Relaxed point defects in Ba2Au2In (C2/c)

Each is one defect in a periodic cell, named by the atoms that it adds and removes. Nearby atoms may have rearranged, and its site needn't be the most stable one. Unless it was free, the lattice is the bulk crystal's, which may come from another functional.

One interstitial O atom (Au20Ba20In10O), relaxed in r2SCAN with the lattice free:
51
Lattice="-11.275 -0.0607 -0.0528 9.0202 0.0847 8.618 -28.1035 15.7245 -0.064" pbc="T T T"
Au -4.046 0.859 -0.008
Au -12.774 2.235 0.019
Au -18.427 5.393 -0.013
Au -29.692 11.666 0.027
Au -35.223 14.826 -0.043
Ba -9.837 0.851 1.246
Ba -15.52 4.036 1.21
Ba -21.143 7.189 1.151
Ba -26.857 10.305 1.153
Ba -32.409 13.42 1.316
In -6.151 0.906 2.139
In -11.772 4.017 2.099
In -17.457 7.179 2.087
In -23.118 10.179 2.131
In -28.612 13.438 2.1
O -22.506 12.135 2.935
Ba -8.062 4.072 3.013
Ba -13.713 7.201 2.954
Ba -19.434 10.397 2.999
Ba -24.744 13.387 2.98
Ba -2.408 0.978 3.058
Au -10.76 2.257 4.2
Au -16.449 5.419 4.185
Au -10.772 8.558 4.235
Au -27.715 11.697 4.189
Au -8.247 7.188 4.31
Au -13.998 10.247 4.298
Au -30.662 13.512 4.318
Au -33.196 15.015 4.259
Au 3.054 0.875 4.377
Au -2.642 4.051 4.356
Ba -22.212 11.76 5.414
Ba -11.005 5.352 5.523
Ba -16.662 8.513 5.49
Ba -27.792 14.834 5.494
Ba -5.347 2.26 5.579
In -12.881 8.565 6.334
In -7.283 5.436 6.421
In -18.494 11.754 6.416
In -24.097 14.895 6.441
In -1.623 2.296 6.465
Ba 2.093 2.302 7.348
Ba -3.552 5.442 7.311
Ba -9.188 8.587 7.292
Ba -14.76 11.682 7.296
Ba -20.383 14.857 7.382
Au -6.341 7.195 8.522
Au -15.099 8.537 8.468
Au -11.896 10.329 8.471
Au -17.426 13.496 8.522
Au -0.651 4.068 8.556
